Relaxed point defects in YTa3N6 (P21/m)

Each is one defect in a periodic cell, named by the atoms that it adds and removes. Nearby atoms may have rearranged, and its site needn't be the most stable one. Unless it was free, the lattice is the bulk crystal's, which may come from another functional.

Mo in place of one Y atom (MoN48Ta24Y7, charge +3), loosely relaxed in r2SCAN:
80
Lattice="-5.8451 0 -8.4467 8.5313 -6.3016 0.0018 -8.5313 -6.3016 -0.0018" pbc="T T T"
Ta -8.645 -8.517 -8.381
Ta -8.599 -5.493 -8.351
Ta -8.64 -2.466 -8.371
Ta -0.171 -5.504 -8.31
N -7.202 -7.061 -8.07
N -7.201 -3.974 -8.071
N 1.594 -6.93 -7.953
N -6.911 -10.486 -7.902
N -10.665 -5.512 -7.674
N -2.09 -8.69 -7.57
N -2.131 -5.521 -7.627
N -2.1 -2.333 -7.56
Mo -5.828 -11.893 -7.341
Y -5.754 -5.515 -6.791
Y -5.785 -8.69 -6.709
Y -5.776 -2.371 -6.7
N -3.97 -10.255 -6.484
N -3.996 -0.725 -6.513
N -3.912 -7.07 -6.431
N -3.913 -3.948 -6.423
N -8.42 -8.686 -6.251
N 0.112 -8.615 -6.255
N -8.624 -5.48 -6.212
N -0.18 -5.489 -6.179
Ta -11.259 -5.506 -5.72
Ta -2.636 -5.516 -5.689
Ta -2.76 -8.668 -5.632
Ta -2.742 -2.381 -5.616
Ta -8.38 -7.02 -5.014
N -6.313 -7.03 -4.973
Ta 0.175 -6.998 -4.957
N 2.24 -6.99 -5.049
Ta -8.362 -3.84 -4.997
N -6.279 -10.204 -4.914
N -6.304 -3.922 -4.931
Ta 0.22 -3.859 -4.944
N -1.888 -10.209 -4.571
N -10.431 -7.094 -4.59
N -1.873 -7.108 -4.546
N -1.859 -3.898 -4.547
N 4.595 -5.505 -3.888
N -4.007 -2.399 -3.863
N -4.003 -8.643 -3.848
N -3.986 -5.508 -3.824
Ta 2.547 -5.598 -3.674
N 0.438 -8.656 -3.499
Ta -6.083 -5.612 -3.525
N 0.475 -5.551 -3.469
N -8.139 -5.549 -3.508
N 0.433 -2.405 -3.475
Ta -6.024 -8.754 -3.394
Ta 2.48 -8.778 -3.389
Ta -3.11 -7.032 -2.803
Ta -3.088 -3.929 -2.799
Ta -3.229 -10.234 -2.719
Ta 5.279 -7.053 -2.724
N 2.85 -7.083 -2.291
N -6.005 -7.066 -2.192
N -6.019 -3.988 -2.172
N 2.856 -3.96 -2.219
N -1.921 -5.524 -2
N -1.979 -11.828 -1.935
N -1.927 -8.708 -1.911
N -1.939 -2.35 -1.929
Y -8.594 -7.123 -1.758
Y -0.068 -10.245 -1.734
Y -0.068 -7.091 -1.653
Y -0.06 -3.957 -1.635
N -3.81 -7.103 -0.872
N -3.802 -3.918 -0.867
N -3.702 -10.227 -0.713
N 4.808 -7.102 -0.729
N 1.297 -8.62 -0.38
N 1.324 -5.517 -0.401
N 1.296 -2.405 -0.38
N -7.365 -5.533 -0.336
Ta 2.756 -10.178 -0.057
Ta -5.793 -7.174 -0.071
Ta 2.715 -7.095 -0.095
Ta 2.732 -3.955 -0.082

Mo in place of one Y atom (MoN48Ta24Y7, charge +1), loosely relaxed in r2SCAN:
80
Lattice="-5.8451 0 -8.4467 8.5313 -6.3016 0.0018 -8.5313 -6.3016 -0.0018" pbc="T T T"
Ta -8.581 -8.617 -8.357
Ta -8.566 -5.492 -8.355
Ta -0.016 -5.498 -8.287
Ta -8.585 -2.38 -8.337
N -7.17 -7.068 -8.091
N -7.163 -3.982 -8.08
N -7.07 -10.367 -8
N 1.446 -6.985 -8.032
N -10.648 -5.525 -7.632
N -2.073 -5.515 -7.64
N -2.036 -8.692 -7.527
N -2.033 -2.361 -7.547
Mo -5.748 -11.871 -7.15
Y -5.845 -8.743 -6.778
Y -5.749 -5.513 -6.783
Y -5.832 -2.287 -6.769
N -3.95 -0.795 -6.458
N -3.972 -10.235 -6.448
N -3.896 -7.066 -6.428
N -3.898 -3.954 -6.429
N -8.355 -8.655 -6.242
N 0.204 -8.618 -6.245
N -8.531 -5.482 -6.217
N -0.208 -5.469 -6.145
Ta -11.244 -5.512 -5.674
Ta -2.588 -5.51 -5.706
Ta -2.839 -2.353 -5.651
Ta -2.854 -8.675 -5.638
N 2.25 -6.823 -5.19
Ta -8.37 -6.993 -4.965
N -6.28 -7.036 -4.965
Ta -8.32 -3.829 -5.009
Ta 0.19 -3.823 -4.961
N -6.277 -10.19 -4.92
Ta 0.178 -6.98 -4.943
N -6.263 -3.918 -4.9
N -1.838 -10.212 -4.632
N -10.411 -7.088 -4.602
N -1.861 -7.118 -4.559
N -1.851 -3.887 -4.57
N -3.987 -8.667 -3.778
N -3.974 -5.503 -3.781
N 4.594 -5.478 -3.847
N -4.005 -2.399 -3.814
Ta 2.538 -5.588 -3.672
N 0.479 -8.643 -3.504
Ta -6.051 -5.661 -3.515
N -8.112 -5.559 -3.489
N 0.467 -5.574 -3.46
N 0.424 -2.383 -3.484
Ta -6.037 -8.787 -3.411
Ta 2.498 -8.849 -3.345
Ta -3.118 -7.027 -2.813
Ta -2.984 -3.911 -2.764
Ta -3.028 -10.23 -2.693
Ta 5.273 -7.059 -2.734
N 2.791 -7.085 -2.323
N -5.999 -7.082 -2.16
N 2.56 -3.955 -2.185
N -6.057 -4.027 -2.121
N -1.907 -11.828 -1.978
N -1.884 -5.516 -2.001
N -1.837 -8.73 -1.936
N -1.897 -2.36 -1.945
Y -0.012 -10.257 -1.666
Y -0.04 -7.091 -1.653
Y -0.071 -0.813 -1.695
Y 0.03 -3.957 -1.633
N -3.759 -7.131 -0.876
N -3.784 -3.913 -0.87
N -3.77 -10.236 -0.845
N 4.782 -7.108 -0.796
N 1.344 -8.625 -0.368
N 1.345 -5.555 -0.363
N 1.313 -2.371 -0.325
N -7.37 -5.551 -0.198
Ta -5.744 -7.203 -0.065
Ta 2.738 -7.097 -0.098
Ta 2.762 -3.969 -0.1
Ta 2.809 -10.18 -0.038

Mo in place of one Y atom (MoN48Ta24Y7, charge +2, atomic moments summing to 0.9 μB), loosely relaxed in r2SCAN:
80
Lattice="-5.8451 0 -8.4467 8.5313 -6.3016 0.0018 -8.5313 -6.3016 -0.0018" pbc="T T T"
Ta -8.611 -8.545 -8.385
Ta -8.567 -5.475 -8.352
Ta -0.125 -5.489 -8.323
Ta -8.59 -2.415 -8.339
N -7.174 -7.068 -8.08
N -7.157 -3.982 -8.071
N 1.483 -6.963 -8.007
N -7.002 -10.481 -7.937
N -10.639 -5.527 -7.633
N -2.116 -5.518 -7.643
N -2.055 -2.353 -7.564
N -2.032 -8.697 -7.534
Mo -5.834 -11.939 -7.191
Y -5.83 -8.727 -6.757
Y -5.737 -5.523 -6.782
Y -5.8 -2.337 -6.732
N -3.935 -0.79 -6.458
N -3.943 -10.229 -6.441
N -3.895 -7.081 -6.432
N -3.896 -3.946 -6.429
N -8.389 -8.654 -6.253
N 0.208 -8.616 -6.244
N -8.551 -5.469 -6.208
N -0.26 -5.47 -6.155
Ta -11.225 -5.508 -5.675
Ta -2.584 -5.501 -5.689
Ta -2.789 -2.346 -5.657
Ta -2.823 -8.673 -5.649
N 2.249 -6.745 -5.271
Ta -8.37 -6.981 -4.967
N -6.287 -7.034 -4.973
Ta 0.184 -6.971 -4.951
Ta -8.324 -3.819 -4.987
Ta 0.201 -3.813 -4.975
N -6.279 -10.157 -4.915
N -6.264 -3.918 -4.891
N -1.836 -10.2 -4.593
N -10.415 -7.09 -4.583
N -1.845 -3.884 -4.557
N -1.854 -7.108 -4.545
N 4.602 -5.475 -3.871
N -3.982 -8.655 -3.784
N -3.975 -5.501 -3.803
N -4.007 -2.411 -3.827
Ta 2.553 -5.579 -3.677
N 0.493 -8.632 -3.499
Ta -6.051 -5.661 -3.522
N -8.119 -5.561 -3.484
N 0.49 -5.589 -3.464
N 0.427 -2.393 -3.48
Ta -6.03 -8.781 -3.403
Ta 2.507 -8.871 -3.321
Ta -3.112 -7.009 -2.835
Ta -2.984 -3.901 -2.774
Ta -3.068 -10.223 -2.71
Ta 5.253 -7.058 -2.742
N 2.861 -7.083 -2.352
N -5.999 -7.077 -2.167
N 2.642 -3.971 -2.196
N -6.05 -4.045 -2.112
N -1.949 -11.832 -1.964
N -1.884 -5.516 -1.997
N -1.855 -8.733 -1.913
N -1.908 -2.365 -1.934
Y -0.022 -10.274 -1.651
Y -0.052 -7.103 -1.655
Y -0.072 -0.824 -1.712
Y 0.027 -3.966 -1.634
N -3.77 -7.11 -0.878
N -3.782 -3.914 -0.864
N -3.742 -10.227 -0.794
N 4.796 -7.112 -0.766
N 1.339 -8.627 -0.375
N 1.334 -5.56 -0.379
N 1.303 -2.385 -0.337
N -7.352 -5.576 -0.221
Ta -5.769 -7.179 -0.071
Ta 2.723 -7.104 -0.09
Ta 2.753 -3.957 -0.086
Ta 2.804 -10.199 -0.028

Mo in place of one Y atom (MoN48Ta24Y7, charge +3), loosely relaxed in HSE06:
80
Lattice="-5.8451 0 -8.4467 8.5313 -6.3016 0.0018 -8.5313 -6.3016 -0.0018" pbc="T T T"
Ta -8.648 -8.505 -8.388
Ta -8.646 -2.482 -8.382
Ta -8.6 -5.495 -8.347
Ta -0.173 -5.504 -8.306
N -7.208 -7.06 -8.061
N -7.206 -3.975 -8.065
N -6.898 -10.5 -7.887
N 1.613 -6.919 -7.949
N -10.668 -5.512 -7.68
N -2.091 -8.694 -7.578
N -2.13 -5.52 -7.635
N -2.101 -2.33 -7.568
Mo -5.819 -11.894 -7.363
Y -5.738 -5.517 -6.789
Y -5.777 -8.695 -6.71
Y -5.763 -2.366 -6.7
N -3.955 -10.25 -6.486
N -3.984 -0.725 -6.52
N -3.895 -7.07 -6.437
N -3.894 -3.948 -6.43
N 0.101 -8.61 -6.251
N -8.438 -8.685 -6.239
N -8.638 -5.477 -6.206
N -0.22 -5.488 -6.16
Ta -11.249 -5.509 -5.723
Ta -2.616 -5.517 -5.694
Ta -2.744 -8.669 -5.627
Ta -2.722 -2.381 -5.611
Ta -8.379 -7.006 -5.014
N -6.316 -7.03 -4.974
N 2.234 -6.995 -5.044
Ta -8.361 -3.828 -5.005
N -6.287 -10.192 -4.902
Ta 0.179 -6.991 -4.949
N -6.311 -3.92 -4.935
Ta 0.222 -3.848 -4.936
N -1.891 -10.208 -4.574
N -10.432 -7.093 -4.592
N -1.87 -7.105 -4.535
N -1.86 -3.9 -4.537
N -4.004 -8.645 -3.858
N 4.596 -5.506 -3.89
N -4.007 -2.402 -3.878
N -3.992 -5.507 -3.828
Ta 2.545 -5.603 -3.688
N 0.442 -8.66 -3.497
N -8.139 -5.552 -3.504
Ta -6.093 -5.618 -3.524
N 0.483 -5.556 -3.461
N 0.436 -2.411 -3.468
Ta -6.024 -8.752 -3.386
Ta 2.48 -8.785 -3.385
Ta -3.13 -7.024 -2.814
Ta -3.103 -3.934 -2.808
Ta -3.248 -10.234 -2.711
Ta 5.254 -7.061 -2.721
N 2.896 -7.088 -2.306
N -5.988 -7.064 -2.197
N -6.009 -3.989 -2.177
N 2.898 -3.958 -2.229
N -1.938 -5.524 -2
N -2.006 -11.829 -1.927
N -1.944 -8.705 -1.905
N -1.958 -2.355 -1.925
Y -8.608 -7.129 -1.772
Y -0.085 -10.245 -1.742
Y -0.086 -7.091 -1.646
Y -0.071 -3.961 -1.626
N -3.808 -7.096 -0.866
N -3.802 -3.926 -0.861
N -3.698 -10.226 -0.699
N 4.811 -7.102 -0.716
N 1.303 -8.614 -0.388
N -7.376 -5.538 -0.358
N 1.33 -5.519 -0.41
N 1.301 -2.41 -0.388
Ta 2.758 -10.173 -0.054
Ta -5.79 -7.178 -0.068
Ta 2.718 -7.091 -0.088
Ta 2.74 -3.953 -0.078

Mo in place of one Y atom (MoN48Ta24Y7, charge +2, atomic moments summing to 0.9 μB), loosely relaxed in HSE06:
80
Lattice="-5.8451 0 -8.4467 8.5313 -6.3016 0.0018 -8.5313 -6.3016 -0.0018" pbc="T T T"
Ta -8.613 -8.544 -8.393
Ta -8.571 -5.481 -8.352
Ta -0.119 -5.496 -8.331
Ta -8.599 -2.422 -8.347
N -7.181 -7.073 -8.073
N -7.166 -3.984 -8.066
N 1.487 -6.95 -8.014
N -7.005 -10.488 -7.929
N -10.642 -5.529 -7.639
N -2.108 -5.521 -7.648
N -2.056 -2.357 -7.576
N -2.037 -8.696 -7.541
Mo -5.82 -11.93 -7.219
Y -5.826 -8.73 -6.753
Y -5.725 -5.519 -6.784
Y -5.796 -2.325 -6.735
N -3.922 -0.797 -6.462
N -3.936 -10.224 -6.445
N -3.882 -7.079 -6.435
N -3.88 -3.948 -6.43
N -8.407 -8.649 -6.247
N 0.202 -8.608 -6.245
N -8.576 -5.468 -6.199
N -0.286 -5.465 -6.137
Ta -11.209 -5.507 -5.671
Ta -2.562 -5.499 -5.69
Ta -2.777 -2.351 -5.662
Ta -2.819 -8.67 -5.646
N 2.238 -6.729 -5.282
Ta -8.372 -6.974 -4.968
N -6.294 -7.029 -4.969
Ta 0.191 -6.959 -4.951
Ta -8.321 -3.801 -4.993
Ta 0.201 -3.8 -4.972
N -6.286 -10.146 -4.913
N -6.269 -3.914 -4.891
N -1.836 -10.199 -4.595
N -10.42 -7.089 -4.582
N -1.855 -7.106 -4.54
N -1.84 -3.886 -4.547
N 4.608 -5.476 -3.876
N -3.982 -8.655 -3.787
N -3.973 -5.501 -3.803
N -4.007 -2.418 -3.83
Ta 2.554 -5.579 -3.689
N 0.498 -8.637 -3.501
Ta -6.058 -5.669 -3.516
N -8.115 -5.566 -3.481
N 0.504 -5.598 -3.456
N 0.43 -2.396 -3.474
Ta -6.034 -8.784 -3.397
Ta 2.509 -8.879 -3.32
Ta -3.124 -7.007 -2.839
Ta -2.986 -3.9 -2.772
Ta -3.081 -10.225 -2.702
Ta 5.232 -7.061 -2.744
N 2.891 -7.086 -2.369
N -5.987 -7.077 -2.169
N 2.656 -3.972 -2.201
N -6.05 -4.045 -2.112
N -1.965 -11.832 -1.96
N -1.895 -5.518 -1.994
N -1.858 -8.744 -1.907
N -1.919 -2.365 -1.934
Y -0.023 -10.276 -1.657
Y -0.068 -7.103 -1.652
Y -0.084 -0.825 -1.707
Y 0.022 -3.972 -1.629
N -3.769 -7.109 -0.876
N -3.779 -3.919 -0.853
N -3.74 -10.227 -0.786
N 4.794 -7.119 -0.761
N 1.344 -8.625 -0.381
N 1.338 -5.562 -0.382
N 1.309 -2.389 -0.342
N -7.354 -5.578 -0.22
Ta -5.764 -7.186 -0.063
Ta 2.724 -7.099 -0.085
Ta 2.76 -3.966 -0.083
Ta 2.805 -10.194 -0.018

Mo in place of one Y atom (MoN48Ta24Y7, charge +1), relaxed in HSE06:
80
Lattice="-5.8451 0 -8.4467 8.5313 -6.3016 0.0018 -8.5313 -6.3016 -0.0018" pbc="T T T"
Ta -8.585 -8.613 -8.366
Ta -8.569 -5.492 -8.357
Ta -0.003 -5.502 -8.293
Ta -8.591 -2.383 -8.344
N -7.178 -7.072 -8.086
N -7.17 -3.981 -8.077
N -7.08 -10.368 -7.994
N 1.436 -6.986 -8.037
N -10.652 -5.526 -7.637
N -2.063 -5.517 -7.649
N -2.038 -2.362 -7.561
N -2.041 -8.691 -7.538
Mo -5.715 -11.861 -7.162
Y -5.842 -8.749 -6.783
Y -5.737 -5.51 -6.784
Y -5.83 -2.273 -6.775
N -3.962 -10.233 -6.451
N -3.938 -0.798 -6.46
N -3.877 -7.063 -6.431
N -3.876 -3.957 -6.43
N -8.375 -8.648 -6.237
N 0.194 -8.615 -6.242
N -8.545 -5.48 -6.211
N -0.245 -5.466 -6.124
Ta -11.235 -5.51 -5.672
Ta -2.564 -5.508 -5.709
Ta -2.824 -2.357 -5.653
Ta -2.844 -8.673 -5.635
N 2.239 -6.808 -5.2
Ta -8.37 -6.981 -4.965
N -6.288 -7.031 -4.961
Ta -8.317 -3.815 -5.011
Ta 0.192 -3.809 -4.964
N -6.285 -10.179 -4.921
Ta 0.183 -6.971 -4.942
N -6.269 -3.916 -4.897
N -1.835 -10.211 -4.63
N -10.416 -7.086 -4.597
N -1.862 -7.116 -4.551
N -1.846 -3.886 -4.561
N 4.596 -5.477 -3.855
N -3.986 -8.665 -3.783
N -3.972 -5.503 -3.784
N -4.006 -2.408 -3.817
Ta 2.537 -5.592 -3.677
N 0.484 -8.648 -3.503
Ta -6.057 -5.671 -3.511
N -8.109 -5.567 -3.481
N 0.428 -2.39 -3.481
Ta -6.041 -8.792 -3.408
N 0.481 -5.587 -3.45
Ta 2.497 -8.863 -3.342
Ta -3.133 -7.023 -2.82
Ta -2.986 -3.912 -2.761
Ta -3.043 -10.232 -2.684
Ta 5.246 -7.061 -2.738
N 2.829 -7.091 -2.342
N -5.982 -7.084 -2.164
N 2.574 -3.957 -2.189
N -6.061 -4.031 -2.119
N -1.923 -11.826 -1.975
N -1.892 -5.518 -1.997
N -1.846 -8.74 -1.934
N -1.911 -2.361 -1.947
Y -0.019 -10.254 -1.67
Y -0.092 -0.821 -1.696
Y -0.057 -7.097 -1.647
Y 0.03 -3.959 -1.631
N -3.756 -7.128 -0.873
N -3.781 -3.917 -0.861
N -3.768 -10.234 -0.833
N 4.781 -7.112 -0.792
N 1.352 -8.623 -0.374
N 1.347 -5.555 -0.367
N 1.321 -2.371 -0.33
N -7.375 -5.555 -0.193
Ta -5.739 -7.207 -0.059
Ta 2.742 -7.089 -0.094
Ta 2.77 -3.979 -0.095
Ta 2.813 -10.175 -0.03

Cr in place of one Ta atom (CrN48Ta23Y8, charge +1), loosely relaxed in r2SCAN:
80
Lattice="-5.8451 0 -8.4467 8.5313 -6.3016 0.0018 -8.5313 -6.3016 -0.0018" pbc="T T T"
Ta -8.594 -8.627 -8.386
Ta -8.573 -5.48 -8.351
Ta -0.064 -5.482 -8.367
Ta -8.588 -2.334 -8.374
N -7.18 -10.236 -8.073
N -7.161 -7.1 -8.069
N 1.343 -7.089 -8.065
N -7.153 -3.907 -8.08
N -10.621 -8.65 -7.629
N -2.058 -8.679 -7.591
N -10.589 -5.521 -7.574
N -2.042 -5.491 -7.593
Y -5.82 -11.756 -6.784
Y -5.761 -8.608 -6.803
Y -5.796 -5.469 -6.78
Y -5.755 -2.338 -6.841
N -3.906 -10.218 -6.461
N -3.877 -7.065 -6.452
N -3.89 -3.925 -6.458
N -3.947 -0.767 -6.449
N -8.623 -8.621 -6.191
N -0.031 -8.629 -6.166
N -8.423 -5.461 -6.212
N 0.032 -5.513 -6.179
Ta -2.618 -8.689 -5.659
Ta -11.322 -5.533 -5.699
Ta -2.666 -5.492 -5.686
Ta -2.609 -2.372 -5.678
N -6.302 -10.109 -5.081
Ta -8.338 -6.995 -4.976
N -6.286 -7.011 -5.008
Ta -8.381 -3.873 -4.954
N -6.282 -3.85 -5.008
Ta 0.215 -3.84 -4.996
Ta 0.159 -7.011 -4.906
N 2.297 -6.981 -4.927
N -10.399 -7.045 -4.587
N -1.881 -10.264 -4.544
N -1.84 -7.063 -4.538
N -1.852 -3.931 -4.547
N -3.978 -8.671 -3.888
N -3.979 -5.52 -3.875
N -3.975 -2.351 -3.87
N 4.43 -5.557 -3.834
Ta -6.017 -8.917 -3.502
Ta 2.528 -8.874 -3.548
N 0.469 -8.674 -3.455
Cr 2.495 -5.877 -3.52
Ta -6.009 -5.711 -3.489
N -8.082 -5.539 -3.476
N 0.458 -2.401 -3.471
N 0.577 -5.552 -3.447
Ta -3.266 -10.261 -2.766
Ta 5.409 -7.082 -2.752
Ta -3.195 -3.941 -2.759
Ta -3.166 -7.099 -2.743
N -5.838 -7.163 -2.251
N 2.594 -7.002 -2.312
N 2.706 -4.096 -2.3
N -5.814 -3.976 -2.255
N -1.957 -11.824 -1.992
N -1.964 -8.664 -1.984
N -1.927 -5.516 -1.989
N -1.94 -2.358 -1.987
Y -0.091 -10.236 -1.67
Y -8.579 -7.099 -1.672
Y -0.059 -7.078 -1.651
Y -0.062 -3.944 -1.685
N 4.677 -7.096 -0.88
N -3.792 -10.229 -0.838
N -3.781 -7.057 -0.832
N -3.773 -3.949 -0.829
N 1.344 -8.632 -0.4
N -7.209 -5.499 -0.39
N 1.32 -5.529 -0.365
N 1.322 -2.378 -0.408
Ta 2.757 -10.265 -0.083
Ta -5.782 -7.103 -0.104
Ta 2.742 -3.971 -0.11
Ta 2.71 -7.103 0

Cr in place of one Ta atom (CrN48Ta23Y8, charge -1, atomic moments summing to 1.9 μB), loosely relaxed in r2SCAN:
80
Lattice="-5.8451 0 -8.4467 8.5313 -6.3016 0.0018 -8.5313 -6.3016 -0.0018" pbc="T T T"
Ta -8.582 -8.637 -8.365
Ta -8.587 -5.488 -8.358
Ta -0.047 -5.49 -8.353
Ta -8.595 -2.335 -8.368
N -7.15 -10.237 -8.076
N -7.154 -7.097 -8.065
N 1.36 -7.108 -8.077
N -7.162 -3.935 -8.072
N -10.603 -8.664 -7.624
N -2.08 -8.654 -7.622
N -10.6 -5.507 -7.607
N -2.046 -5.509 -7.589
Y -5.757 -8.644 -6.788
Y -5.798 -5.496 -6.784
Y -5.762 -2.355 -6.802
Y 2.734 -5.509 -6.727
N -3.903 -10.225 -6.473
N -3.908 -7.07 -6.465
N -3.902 -3.921 -6.455
N -3.903 -0.779 -6.473
N -8.572 -8.653 -6.18
N -0.046 -8.651 -6.185
N -8.521 -5.492 -6.196
N 0.099 -5.498 -6.206
Ta -2.63 -8.668 -5.673
Ta -11.232 -5.531 -5.689
Ta -2.716 -5.532 -5.676
Ta -2.623 -2.384 -5.679
N -6.28 -10.166 -5.003
N 2.25 -7.128 -4.964
Ta -8.325 -7.025 -4.964
N -6.298 -7.025 -5
Ta -8.358 -3.868 -4.965
N -6.303 -3.891 -4.999
Ta 0.231 -6.996 -4.932
Ta 0.216 -3.886 -4.941
N -10.404 -7.07 -4.559
N -1.859 -7.071 -4.568
N -1.858 -3.947 -4.563
N -1.88 -10.246 -4.55
N -3.98 -8.671 -3.906
N -3.993 -5.517 -3.895
N 4.487 -5.52 -3.897
N -3.974 -2.365 -3.899
Ta -6.009 -8.855 -3.472
N 0.437 -8.69 -3.453
Ta 2.494 -8.735 -3.539
Cr 2.526 -5.678 -3.494
Ta -6.025 -5.622 -3.468
N -8.089 -5.547 -3.463
N 0.502 -5.537 -3.479
N 0.455 -2.397 -3.454
Ta -3.245 -10.249 -2.763
Ta 5.312 -7.058 -2.787
Ta -3.21 -3.92 -2.754
Ta -3.208 -7.087 -2.748
N -5.78 -7.13 -2.267
N 2.681 -7.047 -2.291
N -5.794 -3.95 -2.272
N 2.738 -4.021 -2.247
N -1.97 -11.821 -1.996
N -1.971 -8.661 -1.986
N -1.954 -5.525 -1.991
N -1.964 -2.378 -1.991
Y -0.089 -10.237 -1.667
Y -0.062 -7.078 -1.671
Y -0.062 -3.946 -1.67
Y -0.092 -0.798 -1.668
N 4.728 -7.086 -0.856
N -3.778 -7.08 -0.813
N -3.779 -3.943 -0.821
N 4.763 -3.938 -0.817
N 1.323 -8.638 -0.411
N -7.222 -5.507 -0.402
N 1.309 -5.503 -0.374
N 1.32 -2.36 -0.406
Ta 2.741 -10.264 -0.092
Ta -5.792 -7.109 -0.085
Ta 2.735 -7.09 -0.098
Ta 2.755 -3.971 -0.101

Cr in place of one Ta atom (CrN48Ta23Y8, charge -3, atomic moments summing to 1.9 μB), loosely relaxed in r2SCAN:
80
Lattice="-5.8451 0 -8.4467 8.5313 -6.3016 0.0018 -8.5313 -6.3016 -0.0018" pbc="T T T"
Ta -8.563 -8.654 -8.373
Ta -0.032 -5.499 -8.37
Ta -8.565 -2.347 -8.379
Ta -8.609 -5.5 -8.332
N -7.157 -10.248 -8.122
N -7.163 -7.105 -8.125
N 1.373 -7.103 -8.12
N -7.161 -3.939 -8.127
N -2.027 -8.654 -7.573
N -2.021 -5.52 -7.565
N -2.028 -2.385 -7.569
N -10.605 -5.52 -7.523
Y -5.834 -8.66 -6.783
Y -5.854 -5.519 -6.79
Y 2.748 -5.519 -6.768
Y -5.836 -2.38 -6.785
N -3.974 -10.192 -6.47
N -3.974 -0.834 -6.468
N -3.97 -7.071 -6.448
N -3.969 -3.953 -6.444
N 0.169 -8.654 -6.255
N -8.356 -8.649 -6.258
N -8.321 -5.496 -6.272
N 0.197 -5.499 -6.262
Ta -2.767 -8.745 -5.707
Ta -2.798 -5.515 -5.73
Ta -2.771 -2.276 -5.714
Cr -2.903 -11.81 -5.619
Ta -8.355 -6.984 -4.981
Ta 0.188 -6.999 -4.984
Ta -8.358 -3.857 -4.975
Ta 0.186 -3.848 -4.976
N -6.267 -10.217 -4.939
N -6.273 -7.072 -4.939
N 2.264 -7.071 -4.939
N -6.27 -3.922 -4.938
N -1.857 -7.084 -4.652
N -1.864 -10.234 -4.643
N -10.393 -7.096 -4.648
N -1.859 -3.94 -4.642
N -3.991 -8.67 -3.795
N -3.997 -5.513 -3.782
N 4.536 -5.508 -3.765
N -3.997 -2.355 -3.787
Ta -6.054 -8.76 -3.476
Ta 2.476 -8.779 -3.473
N 0.418 -8.7 -3.511
Ta -6.054 -5.62 -3.471
Ta 2.478 -5.62 -3.474
N -8.115 -5.541 -3.513
N 0.417 -5.543 -3.516
N 0.418 -2.392 -3.511
Ta -3.037 -10.172 -2.808
Ta -3.03 -7.006 -2.779
Ta 5.52 -7.001 -2.806
Ta -3.056 -3.858 -2.799
N -6.03 -7.115 -2.186
N 2.477 -7.113 -2.193
N -6.026 -3.966 -2.186
N 2.485 -3.964 -2.195
N -1.838 -11.834 -2.008
N -1.854 -8.675 -2.012
N -1.861 -5.539 -2.014
N -1.853 -2.387 -2.014
Y 0.001 -7.099 -1.66
Y -0.008 -3.956 -1.662
Y 0.015 -10.251 -1.642
Y -8.509 -7.104 -1.647
N -3.79 -10.255 -0.919
N -3.794 -7.093 -0.9
N 4.739 -7.095 -0.926
N -3.787 -3.955 -0.904
N 1.314 -8.654 -0.325
N -7.216 -5.521 -0.325
N 1.318 -5.518 -0.327
N 1.316 -2.385 -0.324
Ta 2.767 -10.285 -0.051
Ta -5.773 -7.087 -0.06
Ta 2.731 -7.117 -0.109
Ta 2.73 -3.958 -0.109

Cr in place of one Ta atom (CrN48Ta23Y8, charge -2, atomic moments summing to 2.7 μB), loosely relaxed in r2SCAN:
80
Lattice="-5.8451 0 -8.4467 8.5313 -6.3016 0.0018 -8.5313 -6.3016 -0.0018" pbc="T T T"
Ta -8.577 -8.649 -8.363
Ta -8.598 -5.497 -8.357
Ta -8.586 -2.344 -8.358
Ta -0.04 -5.5 -8.35
N -7.145 -10.238 -8.079
N -7.155 -7.104 -8.063
N 1.378 -7.121 -8.077
N -7.162 -3.955 -8.067
N -2.079 -8.656 -7.627
N -10.61 -5.517 -7.615
N -2.047 -5.518 -7.596
N -2.068 -2.372 -7.623
Y -5.764 -8.669 -6.781
Y -5.805 -5.515 -6.787
Y -5.768 -2.375 -6.773
Y 2.735 -5.529 -6.742
N -3.9 -10.236 -6.471
N -3.914 -7.082 -6.469
N -3.906 -3.931 -6.463
N -3.898 -0.788 -6.469
N -8.559 -8.669 -6.182
N -0.033 -8.649 -6.19
N -8.552 -5.506 -6.193
N 0.114 -5.501 -6.209
Ta -2.626 -8.689 -5.68
Ta -2.741 -5.555 -5.687
Ta -11.201 -5.542 -5.676
Ta -2.635 -2.4 -5.684
N -6.28 -10.194 -4.984
N -6.305 -7.051 -5.006
N 2.25 -7.129 -4.976
Ta -8.326 -7.025 -4.968
N -6.307 -3.95 -5.006
Ta -8.319 -3.844 -4.968
Ta 0.228 -6.969 -4.904
Ta 0.195 -3.889 -4.922
N -1.87 -10.249 -4.554
N -10.405 -7.095 -4.552
N -1.868 -7.081 -4.582
N -1.868 -3.958 -4.571
N -3.977 -8.677 -3.913
N -3.993 -5.529 -3.901
N 4.543 -5.527 -3.885
N -3.983 -2.381 -3.909
Cr 2.521 -5.541 -3.592
Ta -6.01 -8.815 -3.468
N 0.432 -8.703 -3.454
Ta 2.507 -8.6 -3.464
N -8.093 -5.565 -3.46
Ta -6.033 -5.561 -3.482
N 0.442 -5.54 -3.477
N 0.447 -2.409 -3.45
Ta -3.236 -10.259 -2.776
Ta 5.291 -7.066 -2.781
Ta -3.217 -3.929 -2.752
Ta -3.215 -7.094 -2.748
N -5.778 -7.112 -2.278
N 2.699 -7.081 -2.264
N -5.796 -3.941 -2.282
N 2.731 -3.983 -2.246
N -1.962 -11.835 -1.985
N -1.965 -8.663 -1.986
N -1.97 -5.533 -1.988
N -1.965 -2.402 -1.987
Y -0.088 -10.251 -1.672
Y -0.059 -7.088 -1.668
Y -0.06 -3.962 -1.663
Y -0.092 -0.807 -1.668
N -3.781 -7.092 -0.812
N 4.763 -7.09 -0.83
N 4.769 -3.95 -0.823
N -3.785 -3.947 -0.816
N 1.312 -8.663 -0.401
N -7.223 -5.516 -0.404
N 1.316 -5.51 -0.377
N 1.316 -2.365 -0.399
Ta 2.734 -10.262 -0.09
Ta -5.797 -7.119 -0.091
Ta 2.753 -7.098 -0.133
Ta 2.758 -3.976 -0.11
